Relaxed point defects in FeTe2 (Pnnm)

Each is one defect in a periodic cell, named by the atoms that it adds and removes. Nearby atoms may have rearranged, and its site needn't be the most stable one. Unless it was free, the lattice is the bulk crystal's, which may come from another functional.

One interstitial Te atom (Fe16Te33, charge +1, atomic moments summing to 1 μB), loosely relaxed in r2SCAN:
49
Lattice="-10.4911 0 0 -5.2455 -6.2451 7.7605 -5.2455 6.2451 7.7605" pbc="T T T"
Te -3.779 -0.868 1.956
Te -1.472 0.885 1.96
Te -9.255 -1.079 2.139
Te -6.49 1.077 2.12
Te -6.419 -2.261 3.873
Te -11.696 -2.247 3.881
Fe -10.536 0.02 3.936
Fe -5.211 -0.012 3.934
Te -9.324 2.269 3.879
Te -4.051 2.251 3.877
Fe -13.107 -3.059 5.798
Fe -7.883 -3.111 5.805
Te -9.052 -0.856 5.824
Te -14.294 -0.846 5.842
Te -11.944 0.858 5.84
Te -6.695 0.858 5.825
Fe -13.13 3.068 5.796
Fe -7.856 3.115 5.808
Fe -10.384 -6.198 7.757
Te -14.635 -3.861 7.758
Te -9.286 -3.943 7.756
Te -11.664 -2.232 7.76
Te -6.489 -2.215 7.758
Fe -10.479 -0.004 7.756
Fe -5.27 0.012 7.761
Te -14.57 2.235 7.757
Te -9.26 2.225 7.759
Te -11.604 3.879 7.76
Te -6.454 3.95 7.76
Te -13.143 6.243 7.759
Fe -5.354 6.208 7.761
Fe -13.108 -3.062 9.72
Fe -7.889 -3.106 9.709
Te -14.293 -0.849 9.678
Te -9.05 -0.848 9.688
Te -11.943 0.855 9.675
Te -6.694 0.866 9.696
Fe -13.13 3.065 9.72
Fe -7.861 3.12 9.712
Te -16.911 -2.262 11.639
Te -11.696 -2.248 11.636
Fe -15.701 -0.013 11.585
Fe -10.536 0.019 11.579
Te -14.542 2.251 11.64
Te -9.325 2.267 11.642
Te -9.256 -1.079 13.378
Te -16.98 1.079 13.396
Te -14.269 -0.875 13.559
Te -11.962 0.877 13.559

One interstitial Te atom (Fe16Te33, charge -1, atomic moments summing to 1 μB), loosely relaxed in r2SCAN:
49
Lattice="-10.4911 0 0 -5.2455 -6.2451 7.7605 -5.2455 6.2451 7.7605" pbc="T T T"
Fe -0.104 0.016 0.028
Fe -4.976 -0.061 0.251
Te -9.074 -0.846 1.977
Te -1.43 0.912 2
Te -3.687 -0.873 2.106
Te -6.632 0.988 2.277
Te -11.631 -2.177 3.866
Te -6.463 -2.203 3.913
Fe -10.46 0.062 3.917
Te -9.314 2.316 3.919
Te -4.042 2.301 3.925
Fe -5.203 0.035 4.01
Fe -13.143 -2.959 5.747
Fe -7.887 -3.098 5.844
Te -9.038 -0.848 5.843
Fe -13.107 3.14 5.829
Fe -7.856 3.159 5.834
Te -14.278 -0.795 5.869
Te -11.908 0.897 5.85
Te -6.693 0.893 5.875
Te -12.433 -5.878 7.375
Te -11.663 -2.269 7.748
Fe -15.717 0.035 7.747
Te -9.295 -4 7.804
Te -14.591 -3.92 7.758
Te -6.44 -2.23 7.778
Fe -10.465 -0.01 7.772
Te -9.252 2.241 7.786
Te -14.557 2.303 7.773
Te -11.602 3.928 7.835
Te -6.46 4.019 7.786
Te -6.659 0.878 9.579
Fe -7.877 -3.088 9.74
Te -14.252 -0.847 9.665
Te -9.06 -0.847 9.723
Te -11.952 0.888 9.674
Fe -7.808 3.121 9.711
Fe -13.133 3.162 9.717
Fe -13.104 -3.074 9.751
Fe -15.627 0.017 11.535
Te -16.897 -2.224 11.643
Fe -10.594 0.026 11.619
Te -14.52 2.296 11.632
Te -9.423 2.343 11.606
Te -11.708 -2.211 11.664
Te -17.491 1.061 12.603
Te -9.291 -0.977 13.534
Te -14.346 -0.818 13.627
Te -11.998 0.887 13.594

Fe in place of one Te atom (Fe17Te31, charge +2), loosely relaxed in r2SCAN:
48
Lattice="-10.4911 0 0 -5.2455 -6.2451 7.7605 -5.2455 6.2451 7.7605" pbc="T T T"
Te -3.761 -0.879 1.925
Te -6.697 0.824 1.907
Te -1.378 0.89 1.949
Te -9.004 -0.865 1.952
Te -9.325 2.23 3.847
Te -11.647 -2.28 3.909
Te -6.403 -2.278 3.881
Fe -10.472 -0.027 3.879
Fe -5.22 -0.022 3.87
Te -4.058 2.246 3.872
Fe -7.839 -3.152 5.819
Te -14.285 -0.882 5.836
Te -9.008 -0.889 5.835
Te -11.93 0.826 5.818
Te -6.689 0.833 5.824
Fe -13.105 3.099 5.825
Fe -7.845 3.107 5.794
Fe -13.262 -3.239 6.01
Fe -15.479 -5.877 7.76
Te -9.283 -4.004 7.762
Fe -14.548 -3.866 7.762
Te -6.221 -2.396 7.759
Te -11.69 -2.31 7.76
Fe -15.709 -0.006 7.762
Fe -10.493 -0.032 7.76
Te -9.299 2.237 7.762
Te -14.549 2.251 7.762
Te -11.633 3.948 7.76
Te -6.404 3.958 7.759
Fe -10.46 6.215 7.759
Fe -13.258 -3.239 9.513
Fe -7.837 -3.149 9.702
Te -14.283 -0.882 9.687
Te -9.008 -0.886 9.686
Te -11.929 0.829 9.703
Te -6.689 0.835 9.698
Fe -13.104 3.101 9.696
Fe -7.843 3.111 9.726
Te -16.893 -2.278 11.641
Te -11.647 -2.279 11.615
Fe -10.472 -0.025 11.641
Te -14.55 2.247 11.648
Fe -15.711 -0.022 11.651
Te -9.325 2.234 11.672
Te -19.494 -0.865 13.568
Te -14.251 -0.881 13.594
Te -17.188 0.827 13.614
Te -11.87 0.89 13.572

Fe in place of one Te atom (Fe17Te31, charge -2, atomic moments summing to 4 μB), loosely relaxed in r2SCAN:
48
Lattice="-10.4911 0 0 -5.2455 -6.2451 7.7605 -5.2455 6.2451 7.7605" pbc="T T T"
Te -9.059 -0.843 1.896
Te -6.708 0.867 1.908
Te -1.392 0.892 1.891
Te -3.795 -0.857 1.952
Te -9.315 2.255 3.822
Te -11.67 -2.254 3.87
Te -6.439 -2.263 3.873
Fe -10.487 0.006 3.863
Fe -5.258 -0.01 3.893
Te -4.072 2.252 3.883
Fe -7.889 -3.129 5.799
Te -9.042 -0.874 5.819
Te -11.945 0.86 5.803
Te -6.706 0.858 5.829
Fe -13.116 3.122 5.822
Fe -7.892 3.108 5.799
Fe -13.106 -3.13 5.882
Te -14.302 -0.892 5.85
Te -9.3 -3.981 7.756
Fe -14.509 -3.911 7.756
Te -11.691 -2.284 7.751
Te -6.31 -2.347 7.755
Fe -15.726 0.027 7.756
Fe -10.505 -0.012 7.755
Te -9.329 2.25 7.757
Te -14.565 2.263 7.757
Te -11.67 3.988 7.755
Te -6.451 3.979 7.752
Fe -10.484 6.235 7.755
Fe -5.286 6.207 7.755
Fe -13.102 -3.128 9.625
Fe -7.887 -3.129 9.713
Te -14.3 -0.891 9.661
Te -9.042 -0.875 9.691
Te -11.944 0.859 9.707
Te -6.705 0.856 9.683
Fe -13.113 3.122 9.69
Fe -7.886 3.11 9.71
Te -16.929 -2.262 11.641
Te -11.669 -2.256 11.643
Fe -15.748 -0.008 11.618
Fe -10.488 0.005 11.646
Te -14.564 2.254 11.628
Te -9.315 2.253 11.681
Te -14.286 -0.855 13.556
Te -19.551 -0.841 13.613
Te -17.2 0.866 13.603
Te -11.883 0.893 13.619

Fe in place of one Te atom (Fe17Te31, charge -4), loosely relaxed in r2SCAN:
48
Lattice="-10.4911 0 0 -5.2455 -6.2451 7.7605 -5.2455 6.2451 7.7605" pbc="T T T"
Te -6.676 0.945 1.798
Te -9.113 -0.84 1.893
Te -1.383 0.911 1.911
Te -3.773 -0.856 1.974
Te -9.286 2.254 3.837
Te -6.442 -2.262 3.871
Te -11.67 -2.237 3.872
Fe -10.486 0.022 3.886
Fe -5.269 -0.033 3.896
Te -4.072 2.24 3.897
Fe -13.042 -3.102 5.813
Fe -7.895 -3.118 5.796
Te -9.043 -0.877 5.829
Te -11.945 0.864 5.811
Te -6.696 0.854 5.833
Fe -13.107 3.126 5.835
Fe -7.875 3.106 5.807
Te -14.324 -0.924 5.858
Fe -10.376 -6.227 7.76
Fe -13.68 -4.726 7.763
Te -9.265 -3.966 7.76
Te -6.266 -2.398 7.763
Te -11.738 -2.264 7.761
Fe -15.721 0.033 7.761
Fe -10.501 -0.005 7.761
Te -9.322 2.248 7.759
Te -14.557 2.26 7.76
Te -11.662 4.016 7.762
Te -6.478 3.964 7.761
Fe -5.348 6.146 7.761
Fe -13.044 -3.103 9.706
Fe -7.897 -3.118 9.726
Te -14.323 -0.924 9.663
Te -9.042 -0.875 9.692
Te -11.945 0.863 9.711
Te -6.695 0.854 9.689
Fe -13.11 3.126 9.687
Fe -7.877 3.106 9.713
Te -16.933 -2.261 11.649
Te -11.669 -2.237 11.646
Fe -15.759 -0.033 11.625
Fe -10.485 0.021 11.636
Te -14.563 2.241 11.627
Te -9.288 2.254 11.685
Te -14.263 -0.856 13.545
Te -19.605 -0.843 13.631
Te -11.874 0.911 13.61
Te -17.169 0.944 13.722

Fe in place of one Te atom (Fe17Te31, charge -1, atomic moments summing to 3 μB), loosely relaxed in r2SCAN:
48
Lattice="-10.4911 0 0 -5.2455 -6.2451 7.7605 -5.2455 6.2451 7.7605" pbc="T T T"
Te -3.793 -0.859 1.946
Te -9.044 -0.843 1.923
Te -6.709 0.864 1.896
Te -1.412 0.883 1.913
Te -9.319 2.249 3.826
Te -11.667 -2.263 3.871
Te -6.433 -2.269 3.869
Fe -10.496 0.001 3.872
Fe -5.264 -0.008 3.878
Te -4.079 2.252 3.885
Fe -7.888 -3.132 5.794
Te -14.305 -0.879 5.835
Te -9.041 -0.876 5.816
Te -11.948 0.855 5.816
Te -6.707 0.855 5.825
Fe -13.117 3.121 5.822
Fe -7.883 3.115 5.796
Fe -13.116 -3.134 5.881
Fe -5.243 -6.24 7.754
Te -9.305 -3.983 7.753
Fe -14.472 -3.85 7.755
Te -11.69 -2.288 7.756
Te -6.329 -2.341 7.757
Fe -15.727 0.024 7.755
Fe -10.499 -0.018 7.756
Te -9.326 2.248 7.753
Te -14.566 2.261 7.754
Te -11.668 3.978 7.758
Te -6.438 3.974 7.755
Fe -10.482 6.229 7.755
Fe -13.117 -3.134 9.629
Fe -7.891 -3.133 9.716
Te -14.304 -0.877 9.675
Te -9.039 -0.875 9.694
Te -11.948 0.856 9.696
Te -6.706 0.857 9.685
Fe -13.122 3.121 9.69
Fe -7.886 3.115 9.711
Te -16.925 -2.269 11.639
Te -11.665 -2.262 11.636
Fe -15.755 -0.007 11.633
Fe -10.495 0.001 11.637
Te -14.57 2.251 11.63
Te -9.319 2.25 11.683
Te -14.286 -0.861 13.563
Te -19.534 -0.844 13.585
Te -17.201 0.864 13.615
Te -11.904 0.883 13.595

Te in place of one Fe atom (Fe15Te33, charge +2), relaxed in r2SCAN:
48
Lattice="-10.4911 0 0 -5.2455 -6.2451 7.7605 -5.2455 6.2451 7.7605" pbc="T T T"
Te -3.831 -0.901 1.936
Te -6.659 0.896 1.937
Te -8.872 -0.925 2.224
Te -1.619 0.919 2.225
Te -11.672 -2.265 3.867
Te -6.388 -2.272 3.893
Fe -10.492 -0.004 3.944
Fe -5.245 -0.003 3.871
Te -9.31 2.257 3.871
Te -4.103 2.266 3.897
Fe -13.079 -3.08 5.803
Fe -7.899 -3.098 5.804
Te -9.05 -0.862 5.841
Te -14.272 -0.836 5.796
Te -6.711 0.829 5.795
Te -11.933 0.855 5.842
Fe -13.081 3.091 5.805
Fe -7.901 3.074 5.802
Te -9.309 -3.985 7.756
Te -14.439 -3.703 7.758
Te -11.62 -2.243 7.76
Te -6.462 -2.248 7.759
Fe -10.492 -0.004 7.759
Fe -5.247 -0.004 7.758
Te -14.521 2.239 7.756
Te -9.362 2.234 7.757
Te -6.543 3.697 7.759
Te -11.672 3.976 7.76
Fe -10.493 6.241 7.758
Te -5.245 6.243 7.758
Fe -13.082 -3.08 9.715
Fe -7.901 -3.099 9.712
Te -9.049 -0.861 9.674
Te -14.272 -0.834 9.719
Te -6.711 0.829 9.72
Te -11.932 0.856 9.676
Fe -13.085 3.091 9.712
Fe -7.903 3.074 9.713
Te -16.88 -2.273 11.62
Te -11.672 -2.264 11.647
Fe -15.737 -0.004 11.645
Fe -10.49 -0.003 11.573
Te -14.595 2.265 11.622
Te -9.31 2.26 11.649
Te -19.363 -0.926 13.292
Te -12.111 0.918 13.292
Te -14.323 -0.902 13.58
Te -17.151 0.895 13.58

Te in place of one Fe atom (Fe15Te33, charge +4), relaxed in r2SCAN:
48
Lattice="-10.4911 0 0 -5.2455 -6.2451 7.7605 -5.2455 6.2451 7.7605" pbc="T T T"
Te -3.834 -0.905 1.931
Te -6.658 0.898 1.932
Te -8.885 -0.922 2.232
Te -1.607 0.914 2.231
Te -11.675 -2.274 3.87
Te -6.379 -2.267 3.898
Fe -10.492 -0.004 3.902
Fe -5.245 -0.003 3.865
Te -9.308 2.265 3.871
Te -4.112 2.262 3.899
Fe -13.085 -3.087 5.799
Fe -7.874 -3.123 5.802
Te -9.046 -0.869 5.838
Te -14.268 -0.827 5.794
Te -6.714 0.819 5.793
Te -11.937 0.862 5.838
Fe -13.108 3.117 5.803
Fe -7.896 3.08 5.796
Te -9.308 -3.989 7.757
Te -14.427 -3.705 7.759
Te -6.436 -2.253 7.759
Te -11.617 -2.245 7.76
Fe -10.491 -0.003 7.759
Fe -5.247 -0.004 7.758
Te -14.547 2.246 7.759
Te -9.366 2.239 7.757
Te -6.556 3.698 7.758
Te -11.675 3.982 7.76
Fe -10.492 6.242 7.758
Te -5.245 6.242 7.758
Fe -13.087 -3.087 9.72
Fe -7.875 -3.125 9.713
Te -9.046 -0.87 9.678
Te -14.269 -0.826 9.722
Te -6.715 0.82 9.722
Te -11.936 0.862 9.679
Fe -13.109 3.116 9.715
Fe -7.897 3.08 9.719
Te -16.87 -2.27 11.618
Te -11.674 -2.272 11.644
Fe -10.49 -0.002 11.614
Te -14.604 2.261 11.619
Te -9.307 2.269 11.647
Fe -15.738 -0.004 11.651
Te -19.375 -0.921 13.284
Te -12.098 0.914 13.284
Te -14.325 -0.905 13.585
Te -17.149 0.898 13.585

Te in place of one Fe atom (Fe15Te33, charge +3, atomic moments summing to 1 μB), relaxed in r2SCAN:
48
Lattice="-10.4911 0 0 -5.2455 -6.2451 7.7605 -5.2455 6.2451 7.7605" pbc="T T T"
Te -3.833 -0.907 1.934
Te -6.658 0.898 1.932
Te -8.877 -0.921 2.23
Te -1.614 0.914 2.229
Te -11.673 -2.271 3.87
Te -6.384 -2.271 3.897
Fe -10.493 -0.003 3.921
Fe -5.246 -0.002 3.866
Te -9.309 2.263 3.87
Te -4.107 2.266 3.897
Fe -13.083 -3.083 5.801
Fe -7.888 -3.112 5.803
Te -9.05 -0.869 5.839
Te -14.27 -0.831 5.793
Te -6.712 0.822 5.796
Te -11.934 0.861 5.842
Fe -13.095 3.105 5.804
Fe -7.899 3.074 5.8
Te -9.31 -3.985 7.757
Te -14.433 -3.704 7.759
Te -11.62 -2.241 7.759
Te -6.448 -2.249 7.758
Fe -10.49 -0.003 7.758
Fe -5.243 -0.003 7.758
Te -14.535 2.247 7.759
Te -9.364 2.237 7.759
Te -6.55 3.698 7.758
Te -11.674 3.981 7.759
Fe -10.489 6.242 7.758
Te -5.245 6.242 7.758
Fe -13.083 -3.083 9.717
Fe -7.887 -3.112 9.712
Te -9.049 -0.869 9.675
Te -14.271 -0.831 9.723
Te -6.713 0.821 9.72
Te -11.934 0.86 9.675
Fe -13.094 3.105 9.714
Fe -7.898 3.074 9.716
Te -16.876 -2.272 11.619
Te -11.674 -2.269 11.647
Fe -15.738 -0.003 11.65
Fe -10.491 -0.003 11.595
Te -14.599 2.265 11.62
Te -9.309 2.264 11.648
Te -19.368 -0.921 13.286
Te -12.107 0.913 13.286
Te -14.325 -0.908 13.582
Te -17.149 0.898 13.585
